Relaxed point defects in LiBiTe2 (R-3m)

Each is one defect in a periodic cell, named by the atoms that it adds and removes. Nearby atoms may have rearranged, and its site needn't be the most stable one. Unless it was free, the lattice is the bulk crystal's, which may come from another functional.

One Te vacancy (Bi16Li16Te31), relaxed in r2SCAN+rVV10:
63
Lattice="8.7429 -5.0477 -7.0785 0 10.0954 -7.0785 17.4858 10.0954 -7.0785" pbc="T T T"
Te 21.954 12.675 -19.458
Bi 21.88 10.132 -17.681
Bi 19.714 13.883 -17.681
Te 13.101 7.564 -15.828
Te 17.486 7.567 -15.833
Te 21.871 7.564 -15.828
Te 15.296 11.359 -15.833
Te 19.675 11.359 -15.833
Te 17.486 15.159 -15.828
Li 15.292 8.829 -14.157
Li 19.68 8.829 -14.157
Li 17.486 12.629 -14.157
Li 21.865 12.623 -14.177
Te 10.915 6.302 -12.527
Te 15.295 6.292 -12.491
Te 19.676 6.292 -12.491
Te 24.057 6.302 -12.527
Te 13.097 10.1 -12.491
Te 17.486 10.095 -12.495
Te 21.875 10.1 -12.491
Te 15.287 13.894 -12.491
Te 19.685 13.894 -12.491
Te 17.486 17.683 -12.527
Te 13.018 2.579 -12.38
Te 8.743 9.984 -12.38
Bi 13.092 0.036 -10.603
Bi 15.257 3.787 -10.603
Bi 6.847 3.953 -10.581
Bi 10.639 3.953 -10.581
Bi 8.743 7.237 -10.581
Bi 13.109 7.568 -10.629
Bi 17.486 7.552 -10.643
Bi 21.863 7.568 -10.629
Bi 6.577 11.32 -10.603
Bi 10.909 11.32 -10.603
Bi 15.283 11.367 -10.643
Bi 17.486 15.15 -10.629
Te 8.743 -2.511 -8.784
Te 6.605 1.32 -8.773
Te 10.881 1.32 -8.773
Te 4.446 5.06 -8.773
Te 13.04 5.06 -8.773
Te 2.197 8.827 -8.784
Te 6.584 8.763 -8.773
Te 10.902 8.763 -8.773
Te 15.289 8.827 -8.784
Li 6.581 -1.166 -7.156
Li 10.905 -1.166 -7.156
Li 2.281 6.282 -7.156
Li 15.205 6.282 -7.156
Li 4.443 10.027 -7.156
Li 13.043 10.027 -7.156
Li 17.486 10.095 -7.153
Li 13.107 2.528 -7.099
Li 8.743 10.087 -7.099
Li 8.743 2.264 -6.856
Li 6.332 6.44 -6.856
Li 11.154 6.44 -6.856
Te 6.571 3.793 -5.418
Te 10.915 3.793 -5.418
Te 8.743 7.556 -5.418
Bi 2.203 1.272 -3.565
Bi 8.743 5.048 -3.554
